Relaxed structures from a DFT study of the gas-phase ligand exchange InF3 + Al(CH3)2Cl → InClF2 + Al(CH3)2F

They can include metastable forms and fragments. Learned potentials proposed many of the starting structures.

The products' complex (1 Al, 2 C, 1 Cl, 3 F, 6 H and 1 In atoms, singlet), relaxed in ωB97X-D3(BJ):
14
pbc="F F F"
In 1.279 -1.499 0.623
F 2.162 -0.466 2.012
F 1.54 -0.179 -1.126
F -0.906 -0.054 -2.441
Al -0.082 0.442 -1.091
C -0.307 2.142 -0.222
H 0.064 2.963 -0.857
H -1.366 2.354 0.002
H 0.257 2.175 0.724
C -0.869 -1.038 0.513
H -1.506 -0.99 -0.392
H -1.189 -2.012 0.922
H -1.178 -0.266 1.231
Cl 2.099 -3.573 0.102

An intermediate (1 Al, 2 C, 1 Cl, 3 F, 6 H and 1 In atoms, singlet), relaxed in ωB97X-D3(BJ):
14
pbc="F F F"
In -0.854 -0.364 -2.541
F -1.353 -2.154 -3.045
F -0.427 1.009 -3.822
F 0.761 -0.501 -1.176
Al 0.189 0.053 0.44
C 0.897 1.814 0.823
H 0.327 2.309 1.627
H 0.861 2.472 -0.061
H 1.949 1.764 1.154
C -0.06 -1.472 1.606
H -0.536 -2.316 1.08
H -0.698 -1.219 2.47
H 0.901 -1.834 2.008
Cl -1.957 0.439 -0.562
